Relaxed surfaces of NaSr2HSeSO9 (P3121)

Miller indices refer to the conventional cell with roughly a = 7.3 Å, c = 13.2 Å. A slab's termination, or an adsorbate's site, needn't be the most stable one. Unless it was free, the lattice is the bulk crystal's, which may come from another functional.

A (10-12) slab (9 H, 9 Na, 81 O, 9 S, 9 Se and 18 Sr atoms), relaxed in r2SCAN with the first 47 atoms held:
135
Lattice="7.3358 0 0 0 18.2634 0 0 0 28.7925" pbc="T T F"
O 7.146 16.213 11.965
O 3.478 1.356 12.264
Sr 2.963 13.152 12.446
Na 3.332 5.408 12.458
O 1.197 0.87 12.655
O 1.946 3.206 12.824
O 6.873 10.013 12.755
H 0.017 14.115 12.896
S 2.293 1.777 13.064
O 4.354 9.337 13.117
O 2.641 15.779 13.088
Sr 6.18 0.208 13.24
O 5.581 6.572 13.163
O 5.158 11.935 13.238
Sr 1.86 8.951 13.387
O 0.5 13.533 13.497
O 5.785 2.818 13.562
Se 5.517 10.373 13.617
O 4.533 14.347 14.23
O 7.257 5.359 14.307
O 2.55 11.478 14.274
O 2.668 6.574 14.396
H 3.634 6.574 14.396
S 6.417 6.574 14.396
Na 0.671 15.706 14.396
Se 3.638 15.706 14.396
O 2.55 1.671 14.518
O 7.257 7.79 14.486
O 4.533 17.066 14.563
Se 5.517 2.776 15.176
O 5.785 10.331 15.23
O 0.5 17.879 15.295
Sr 1.86 4.198 15.406
O 5.158 1.214 15.554
O 5.581 6.576 15.629
Sr 6.18 12.941 15.553
O 4.354 3.812 15.676
S 2.293 11.372 15.728
O 2.641 15.634 15.705
H 0.017 17.297 15.896
O 6.873 3.136 16.037
O 1.946 9.943 15.969
O 1.197 12.278 16.137
Na 3.332 7.741 16.335
Sr 2.963 18.26 16.346
O 3.478 11.793 16.529
O 7.146 15.199 16.827
O 7.11 1.602 7.79
O 4.996 5.637 7.935
O 3.243 14.306 7.955
Sr 6.47 17.448 8.127
O 6.374 7.638 8.225
Na 0.892 8.97 8.225
O 0.048 5.407 8.321
O 0.549 13.808 8.327
O 1.472 16.322 8.291
H 3.569 18.17 8.337
S 6.186 6.208 8.604
Se 1.843 14.749 8.697
Sr 2.811 4.821 8.816
O 2.299 7.275 8.988
O 1.658 10.982 9.004
O 4.234 18.124 9.034
Sr 5.413 13.273 9.065
O 1.921 2.519 9.221
Se 0.44 1.813 9.276
H 7.197 11.115 9.53
O 6.271 11.142 9.817
O 6.171 15.777 9.763
O 0.561 0.267 9.871
Na 4.43 1.895 10.041
O 3.479 9.804 10.004
O 5.914 6.237 10.088
S 2.628 10.987 10.104
O 3.463 12.223 10.084
O 6.729 2.596 10.268
O 2.116 14.794 10.344
Se 1.906 7.222 10.581
Sr 5.536 8.724 10.703
O 4.137 4.046 10.797
O 1.485 5.652 10.934
Sr 2.466 17.249 10.911
O 0.726 8.288 10.969
S 5.932 15.779 11.228
H 3.529 3.506 11.32
O 1.927 11.027 11.43
O 3.201 7.528 11.537
O 5.533 14.385 11.54
O 4.88 16.759 11.582
Sr 6.594 4.558 11.767
Na 7.129 12.067 11.793
Na 7.129 1.082 16.999
Sr 6.594 8.591 17.026
O 4.88 14.654 17.21
O 3.201 5.621 17.256
O 5.533 17.027 17.252
O 1.927 2.122 17.362
H 3.529 9.643 17.472
S 5.932 15.633 17.564
O 0.726 4.861 17.824
O 1.485 7.497 17.859
Sr 2.466 14.163 17.882
O 4.137 9.103 17.995
Sr 5.536 4.425 18.089
Se 1.906 5.927 18.211
O 2.116 16.618 18.448
O 6.729 10.553 18.525
O 3.463 0.926 18.708
S 2.628 2.162 18.688
O 5.914 6.912 18.705
O 3.479 3.344 18.788
Na 4.43 11.254 18.751
O 0.561 12.882 18.922
O 6.271 2.007 18.976
O 6.171 15.635 19.03
H 7.197 2.034 19.263
Se 0.44 11.336 19.516
O 1.921 10.63 19.571
Sr 5.413 18.139 19.727
O 1.658 2.167 19.788
O 2.299 5.873 19.804
O 4.234 13.289 19.759
Sr 2.811 8.328 19.977
Se 1.843 16.663 20.095
S 6.186 6.941 20.189
O 0.048 7.742 20.471
H 3.569 13.243 20.455
O 1.472 15.09 20.501
O 0.549 17.604 20.466
Na 0.892 4.179 20.568
O 6.374 5.511 20.568
Sr 6.47 13.964 20.665
O 3.243 17.106 20.837
O 4.996 7.512 20.858
O 7.11 11.547 21.003

A (10-10) slab (6 H, 6 Na, 54 O, 6 S, 6 Se and 12 Sr atoms), relaxed in r2SCAN with the first 34 atoms held:
90
Lattice="7.3358 0 0 0 13.119 0 0 0 27.8823" pbc="T T F"
Se 1.849 4.373 11.841
Se 5.517 0 11.893
O 0.686 3.281 12.203
O 2.55 11.868 12.189
O 6.873 0.858 12.261
O 4.865 7.495 12.326
Sr 6.18 9.928 12.289
Sr 5.528 3.191 12.665
S 5.961 6.56 12.662
O 7.146 7.419 12.945
O 2.117 5.465 13.029
O 5.158 12.261 13.251
O 5.614 5.7 13.829
O 2.641 7.888 14.053
O 1.913 1.327 14.159
O 4.533 9.838 14.217
O 0.5 10.933 14.177
O 3.589 3.122 14.262
Na 7 0 14.462
Sr 2.963 11.937 14.667
S 2.749 2.187 15.043
O 6.336 2.187 15.043
H 7.302 2.187 15.043
Na 0.671 8.746 15.043
Se 3.638 8.746 15.043
H 0.017 10.933 15.014
H 0.017 6.56 15.073
Sr 2.963 5.555 15.42
Na 7 4.373 15.624
O 3.589 1.251 15.825
O 1.913 3.046 15.928
O 0.5 6.56 15.91
O 4.533 7.654 15.87
O 2.641 9.604 16.034
Na 3.876 0.616 7.323
O 0.534 10.031 7.347
O 5.947 1.555 7.533
O 6.967 7.483 7.747
O 0.182 3.371 8.04
O 4.568 11.68 7.996
Se 0.307 8.816 8.425
Sr 6.879 12.05 8.507
S 6.624 2.336 8.591
H 3.537 6.595 8.63
Na 4.112 9.52 8.66
H 4.056 11.884 8.789
O 2.972 1.683 9.034
Na 3.149 3.986 9.111
Sr 6.439 5.5 9.126
O 1.751 8.361 9.093
O 4.106 6.226 9.312
O 0.033 1.34 9.414
H 3.86 1.746 9.411
O 5.629 3.053 9.458
O 6.564 9.411 9.555
O 1.768 11.544 9.969
O 1.459 5.257 10.489
O 5.831 12.005 10.732
O 3.527 10.069 10.871
Sr 1.871 1.091 11.123
S 2.278 10.83 11.166
O 3.202 3.524 11.449
Sr 2.548 7.538 11.381
O 4.367 1.101 11.547
O 6.205 5.624 11.543
O 1.297 9.841 11.662
O 5.589 11.711 16.324
O 5.157 5.147 16.89
O 2.07 12.15 17.074
O 7.085 9.974 17.239
Sr 5.587 1.09 17.49
S 5.933 10.903 17.54
O 2.33 5.614 17.765
Sr 6.102 7.521 17.811
O 6.92 3.449 17.916
O 4.807 10.002 17.918
Se 5.594 4.375 18.291
O 0.723 1.003 18.395
Sr 2.303 9.79 18.438
Se 1.975 13.037 18.469
O 6.252 11.84 18.612
O 3.284 0.904 18.685
Sr 1.973 3.276 18.694
O 4.455 3.263 18.699
O 1.13 7.498 18.784
S 2.296 6.559 18.93
O 3.494 7.439 18.886
O 5.958 5.497 19.401
O 1.885 11.933 19.67
O 2.19 5.723 20.116

A (11-20) slab (9 H, 9 Na, 81 O, 9 S, 9 Se and 18 Sr atoms), relaxed in r2SCAN with the first 50 atoms held:
135
Lattice="12.706 0 0 0 13.119 0 0 0 26.5826" pbc="T T F"
Na 6.353 4.373 11.353
O 3.512 9.838 11.368
O 9.194 12.027 11.368
O 11.88 3.281 11.547
O 0.826 5.465 11.547
O 2.718 3.122 11.879
O 9.988 5.624 11.879
O 10.914 0.858 12.172
O 1.792 7.888 12.172
Se 9.556 0 12.531
Se 3.15 8.746 12.531
Sr 10.328 9.928 12.542
Sr 2.378 11.937 12.542
O 1.214 1.327 12.628
O 11.492 7.419 12.628
O 7.238 10.073 12.595
O 5.469 11.792 12.595
O 8.367 1.092 12.799
O 4.339 7.654 12.799
S 2.381 2.187 12.975
S 10.325 6.56 12.975
O 3.499 1.251 13.232
Sr 9.951 3.191 13.194
Sr 2.755 5.555 13.194
O 9.207 7.495 13.232
O 7.343 3.515 13.323
O 5.363 5.231 13.323
O 0 10.933 13.35
S 6.353 10.933 13.431
Sr 5.977 1.182 13.645
Sr 6.729 7.564 13.645
O 2.782 9.604 13.887
O 9.924 12.261 13.887
Na 12.125 0 14.014
Na 0.581 8.746 14.014
O 2.099 3.046 14.16
O 10.607 5.7 14.16
Se 6.353 4.373 14.32
O 5.572 9.997 14.271
H 0 10.933 14.316
O 7.134 11.868 14.271
H 12.677 2.187 14.367
H 0.029 6.56 14.367
O 11.84 2.187 14.85
O 0.866 6.56 14.85
Na 0 4.373 15.021
O 9.865 9.838 15.036
O 2.841 12.027 15.036
O 5.527 3.281 15.215
O 7.179 5.465 15.215
O 9.591 9.896 7.552
O 3.115 11.969 7.552
O 8.719 3.219 8.322
O 3.988 5.527 8.322
O 4.439 1.083 8.415
O 8.267 7.663 8.415
Se 3.203 0.028 8.678
Se 9.503 8.718 8.678
O 1.878 0.991 8.856
O 10.828 7.755 8.856
Sr 3.788 9.969 8.967
Sr 8.918 11.896 8.967
O 0.996 10.181 9.101
O 11.71 11.684 9.101
O 10.144 1.452 9.248
O 2.562 7.294 9.248
O 7.793 1.216 9.418
S 8.882 2.238 9.404
S 3.824 6.508 9.404
O 4.913 7.53 9.418
O 6.353 10.933 9.466
Sr 3.547 3.216 9.557
Sr 9.159 5.53 9.557
O 0.963 3.452 9.656
O 11.743 5.294 9.656
S 0 10.933 9.894
Na 5.777 0.089 10.107
Na 6.929 8.657 10.107
O 9.171 9.508 10.115
O 3.535 12.357 10.115
Sr 12.455 1.113 10.161
Sr 0.251 7.633 10.161
H 6.353 10.933 10.434
H 6.339 2.175 10.621
Se 0 4.373 10.623
H 6.367 6.571 10.621
O 8.884 3.027 10.675
O 3.822 5.719 10.675
O 12.022 9.923 10.748
O 0.684 11.942 10.748
O 5.489 2.291 11.07
O 7.217 6.455 11.07
O 9.127 2.933 15.588
O 3.579 5.813 15.588
O 4.575 0.858 15.789
O 8.131 7.888 15.789
Se 9.463 8.763 16.216
Sr 3.956 9.986 16.191
O 0.916 10.097 16.223
O 11.79 11.768 16.223
Sr 8.75 11.879 16.191
Se 3.243 13.102 16.216
O 7.582 1.163 16.278
O 5.124 7.584 16.278
O 2.069 1.1 16.502
O 10.637 7.646 16.502
S 8.713 2.046 16.706
Sr 3.523 3.34 16.698
Sr 9.183 5.406 16.698
S 3.993 6.7 16.706
O 9.82 1.104 17.064
O 1.083 3.633 17.083
O 11.623 5.113 17.083
O 2.886 7.642 17.064
S 0 10.933 17.093
Sr 12.362 1.156 17.181
Sr 0.344 7.59 17.181
O 6.353 10.933 17.232
H 5.971 2.574 17.544
H 6.735 6.173 17.544
O 9.036 9.655 17.52
O 3.67 12.21 17.52
Na 5.758 0.297 17.722
Na 6.948 8.449 17.722
O 8.338 2.912 17.829
O 4.368 5.834 17.829
O 11.957 9.961 17.904
O 0.749 11.904 17.904
Se 0 4.373 18.108
O 5.25 2.577 18.186
O 7.456 6.169 18.186
H 6.353 10.933 18.197
O 12.009 3.147 18.93
O 0.697 5.599 18.93
Na 6.353 4.373 18.984
